Relaxed structures from a DFT study of B in place of Hf at the 180° domain wall on (010) in polar orthorhombic (Pca21) Hf0.5Zr0.5O2

They can include metastable forms and reference structures, such as a clean host or a free molecule. Learned potentials proposed many of the starting structures, and made any amorphous part.

The defect with the wall at one place (BHf27O112Zr28, charge -1), relaxed in r2SCAN+rVV10:
168
Lattice="5.0629 5.2509 0 -5.0629 5.2509 0 0.001 0.0001 35.2089" pbc="T T T"
O -1.23 1.385 0.224
O -3.777 6.512 0.225
O 1.286 6.512 0.225
O -1.23 6.636 0.224
Hf 0.07 2.811 1.15
Hf 0.07 8.062 1.15
Zr -2.463 5.082 1.152
Zr 2.6 5.082 1.152
O -3.113 3.278 2.116
O 1.95 3.278 2.116
O -0.573 4.559 2.145
O -0.573 9.81 2.145
O -0.546 1.93 2.88
O -3.092 5.906 2.904
O 1.971 5.906 2.904
O -0.546 7.181 2.88
Zr -2.413 7.709 3.85
Zr 2.65 7.709 3.849
Hf 0.119 0.17 3.859
Hf 0.119 5.421 3.859
O -1.132 3.85 4.829
O -3.68 4.021 4.829
O 1.383 4.02 4.827
O -1.132 9.101 4.83
O -1.134 1.223 5.23
O -1.134 6.475 5.23
O -3.679 6.646 5.231
O 1.384 6.647 5.232
Hf 0.126 2.79 6.202
Zr -2.404 5.08 6.207
Zr 2.658 5.08 6.207
Hf 0.126 8.04 6.202
O -3.097 3.287 7.179
O 1.967 3.286 7.177
O -0.553 4.532 7.202
O -0.557 9.78 7.207
O -0.548 1.899 7.894
O -3.09 5.917 7.919
O 1.973 5.914 7.919
O -0.546 7.15 7.895
Hf 0.148 0.156 8.908
Hf 0.147 5.404 8.909
Zr -2.381 7.706 8.9
Zr 2.68 7.705 8.902
O -1.095 3.83 9.871
O -3.645 4.025 9.875
O 1.422 4.019 9.872
O -1.092 9.082 9.886
O -1.104 1.203 10.267
O -1.104 6.461 10.264
O -3.65 6.645 10.262
O 1.411 6.642 10.262
Hf 0.159 2.775 11.26
Zr -2.372 5.077 11.265
Zr 2.688 5.065 11.262
Hf 0.162 8.027 11.259
O -3.061 3.28 12.211
O 1.988 3.279 12.232
O -0.526 4.526 12.234
O -0.556 9.75 12.292
O -0.531 1.879 12.929
O 1.981 5.919 12.943
O -0.521 7.148 12.938
O -3.076 5.928 12.957
Hf 0.176 5.376 13.95
Zr 2.695 7.681 13.947
Hf -4.882 5.394 13.971
Zr -2.343 7.712 13.977
O -1.065 3.797 14.888
O -3.608 3.998 14.867
O 1.481 4.037 14.907
O -1.048 9.053 15.08
O -1.097 1.155 15.294
O -1.09 6.419 15.253
O -3.628 6.632 15.314
O 1.428 6.608 15.317
Hf 0.147 2.746 16.348
Zr -2.337 5.042 16.251
Zr 2.684 5.083 16.342
Hf 0.198 7.969 16.374
O -3.001 3.233 17.18
O -0.531 4.544 17.216
O 1.982 3.27 17.262
O -0.179 9.736 17.534
O -0.653 1.933 17.918
O -0.748 7.092 17.913
O -3.236 5.722 18.04
O 1.857 5.897 17.956
B -4.211 4.77 18.429
Hf 0.012 5.417 18.989
Zr 2.735 7.586 18.968
Zr -2.567 7.665 19.064
O -3.915 4.079 19.626
O -1.29 3.922 19.887
O 1.229 4.016 19.92
O -1.387 8.957 20.073
O -1.23 6.443 20.326
O 1.255 6.64 20.277
O -1.305 1.399 20.542
O 1.341 1.456 20.481
Zr -2.594 5.13 21.249
Zr 2.617 5.099 21.245
Hf -0.001 8.052 21.243
Hf -0.004 2.824 21.286
O 1.863 8.568 22.14
O 1.84 3.371 22.332
O -0.7 4.585 22.279
O -0.582 9.844 22.274
O 1.896 5.956 23.023
O -0.643 7.218 22.988
O -0.593 1.999 23.093
O -3.149 5.912 23.078
Hf 0.022 5.451 23.941
Zr 2.555 7.734 23.919
Hf 0.027 0.215 23.981
Zr -2.523 7.737 23.963
O -1.261 4.026 24.942
O 3.803 4.026 24.936
O 1.26 9.162 24.912
O 1.25 3.926 24.955
O 1.284 1.407 25.398
O -1.218 6.529 25.372
O 3.815 6.539 25.39
O 1.29 6.666 25.36
Hf -0.017 2.833 26.286
Zr -2.532 5.107 26.282
Zr 2.518 5.111 26.287
Hf -0.003 8.078 26.276
O -1.882 3.307 27.275
O 0.643 4.578 27.307
O -1.875 8.553 27.267
O 0.645 9.829 27.287
O 0.617 1.964 28.045
O 0.628 7.211 28.035
O -1.893 5.922 28.061
O 3.167 5.917 28.069
Hf -0.024 0.195 28.988
Hf -0.026 5.45 28.996
Zr -2.557 7.728 28.979
Zr 2.509 7.724 28.985
O 1.247 3.881 29.982
O -1.269 4.034 29.979
O 3.794 4.033 29.977
O 1.246 9.132 29.977
O -1.284 1.41 30.397
O -3.831 6.499 30.391
O 1.232 6.502 30.393
O -1.286 6.665 30.393
Hf -0.011 2.812 31.331
Zr -2.546 5.101 31.334
Zr 2.519 5.1 31.334
Hf -0.012 8.065 31.33
O -1.87 3.296 32.307
O 0.651 4.566 32.333
O -1.869 8.548 32.308
O 0.651 9.817 32.332
O 0.659 1.948 33.072
O -1.862 5.908 33.1
O 3.201 5.908 33.101
O 0.658 7.2 33.073
Hf 0.02 0.191 34.041
Hf 0.02 5.442 34.041
Zr -2.509 7.711 34.033
Zr 2.553 7.711 34.032
O -1.199 3.891 34.987
O -3.747 4.007 34.991
O 1.316 4.007 34.991
O -1.199 9.142 34.988

The defect with the wall at one place (BHf27O112Zr28, charge -1), relaxed in r2SCAN+rVV10:
168
Lattice="5.0629 5.2509 0 -5.0629 5.2509 0 0.001 0.0001 35.2089" pbc="T T T"
O -1.176 1.374 0.23
O -3.724 6.498 0.233
O 1.339 6.498 0.233
O -1.176 6.625 0.23
Hf 0.123 2.801 1.143
Zr -2.41 5.073 1.148
Zr 2.653 5.073 1.148
Hf 0.123 8.052 1.143
O -3.062 3.272 2.115
O 2.001 3.272 2.115
O -0.52 4.553 2.144
O -0.52 9.803 2.144
O -0.496 1.93 2.881
O -3.039 5.898 2.906
O 2.023 5.899 2.906
O -0.496 7.181 2.881
Hf 0.163 0.17 3.849
Hf 0.163 5.421 3.849
Zr -2.368 7.706 3.841
Zr 2.695 7.706 3.841
O -1.095 3.854 4.823
O -3.641 4.02 4.822
O 1.422 4.02 4.821
O -1.095 9.105 4.824
O -1.09 1.226 5.227
O -1.09 6.477 5.227
O -3.637 6.649 5.229
O 1.426 6.649 5.229
Hf 0.164 2.796 6.184
Zr -2.367 5.086 6.192
Zr 2.695 5.086 6.193
Hf 0.165 8.046 6.185
O -3.06 3.296 7.168
O 2.002 3.295 7.167
O -0.515 4.54 7.192
O -0.518 9.788 7.195
O -0.512 1.913 7.884
O -3.052 5.924 7.911
O 2.011 5.921 7.912
O -0.509 7.165 7.887
Zr -2.352 2.465 8.884
Hf -4.886 5.424 8.887
Hf 0.177 5.419 8.89
Zr -2.352 7.718 8.882
O -1.071 3.848 9.854
O -3.621 4.037 9.857
O 1.447 4.034 9.859
O -1.071 9.104 9.865
O -3.622 6.662 10.248
O -1.074 1.222 10.253
O -1.075 6.481 10.25
O 1.441 6.659 10.253
Hf 0.185 2.797 11.234
Zr -2.35 5.097 11.24
Zr 2.713 5.088 11.241
Hf 0.186 8.054 11.224
O -3.046 3.304 12.197
O 2.012 3.303 12.215
O -0.5 4.551 12.209
O -0.522 9.781 12.257
O -0.516 1.909 12.91
O -3.052 5.941 12.933
O 2.012 5.939 12.939
O -0.501 7.173 12.911
Zr -2.354 2.463 13.924
Hf -4.875 5.429 13.944
Hf 0.181 5.433 13.913
Zr -2.311 7.732 13.944
O -1.049 3.857 14.846
O -3.588 4.048 14.878
O 1.467 4.061 14.89
O -1.037 9.089 14.994
O -1.08 1.237 15.282
O -1.075 6.448 15.257
O -3.617 6.68 15.261
O 1.427 6.664 15.288
Hf 0.219 2.867 16.224
Zr -2.329 5.054 16.262
Zr 2.695 5.126 16.326
Hf 0.23 8.028 16.361
O -2.987 3.265 17.204
O 2.017 3.333 17.239
O -0.539 4.502 17.243
O -0.364 9.946 17.308
B 0.298 0.543 17.803
O -0.394 1.748 17.894
O -3.378 5.874 17.874
O -0.669 7.122 17.898
O 1.917 5.962 17.956
Hf 0.104 5.4 19.012
Zr -2.474 7.693 19.077
Zr 2.63 7.677 19.099
O -1.125 3.881 19.85
O 1.35 4 19.913
O -3.647 3.851 19.956
O -1.255 8.961 20.057
O -1.168 6.418 20.286
O 1.311 6.549 20.346
O -3.636 6.672 20.438
O -1.262 1.411 20.508
Zr -2.51 5.051 21.247
Hf 0.104 2.771 21.295
Zr 2.721 5.068 21.272
Hf 0.114 8.053 21.271
O -3.117 3.279 22.317
O 1.953 3.315 22.318
O -0.587 4.541 22.264
O -0.504 9.816 22.292
O -0.544 7.167 23.021
O -0.493 1.947 23.098
O -3.07 5.879 23.072
O 2.006 5.888 23.059
Hf 0.123 5.408 23.94
Hf 0.135 0.171 24.002
Zr -2.419 7.684 23.965
Zr 2.658 7.685 23.98
O -1.159 9.228 24.949
O -3.703 3.876 24.97
O 1.354 3.879 24.965
O -1.156 3.982 24.954
O -1.127 1.231 25.427
O -1.121 6.482 25.394
O -3.672 6.618 25.411
O 1.386 6.617 25.393
Hf 0.089 2.796 26.296
Zr -2.433 5.068 26.298
Zr 2.616 5.064 26.296
Hf 0.087 8.037 26.292
O -1.781 3.268 27.289
O -4.326 4.539 27.319
O 0.737 4.54 27.323
O -1.785 8.514 27.284
O 0.709 1.929 28.061
O -1.807 5.887 28.084
O 3.247 5.881 28.089
O 0.711 7.178 28.057
Hf 0.057 0.164 28.998
Hf 0.059 5.417 29.004
Zr -2.474 7.694 28.991
Zr 2.59 7.693 28.991
O 1.33 3.853 29.995
O -1.188 4.003 29.99
O 1.329 9.103 29.993
O -1.188 9.253 29.989
O -1.207 1.383 30.413
O -3.754 6.474 30.408
O 1.309 6.475 30.41
O -1.208 6.634 30.412
Hf 0.063 2.788 31.333
Zr -2.469 5.075 31.337
Zr 2.595 5.075 31.338
Hf 0.063 8.04 31.333
O -1.8 3.273 32.317
O -4.346 4.546 32.341
O 0.717 4.545 32.341
O -1.8 8.525 32.317
O 0.72 1.931 33.084
O -1.804 5.887 33.112
O 3.259 5.887 33.112
O 0.72 7.183 33.084
Hf 0.078 0.175 34.04
Hf 0.078 5.426 34.039
Zr -2.451 7.694 34.032
Zr 2.611 7.694 34.033
O -1.145 3.879 34.993
O -3.692 3.993 34.994
O 1.371 3.993 34.994
O -1.145 9.13 34.993
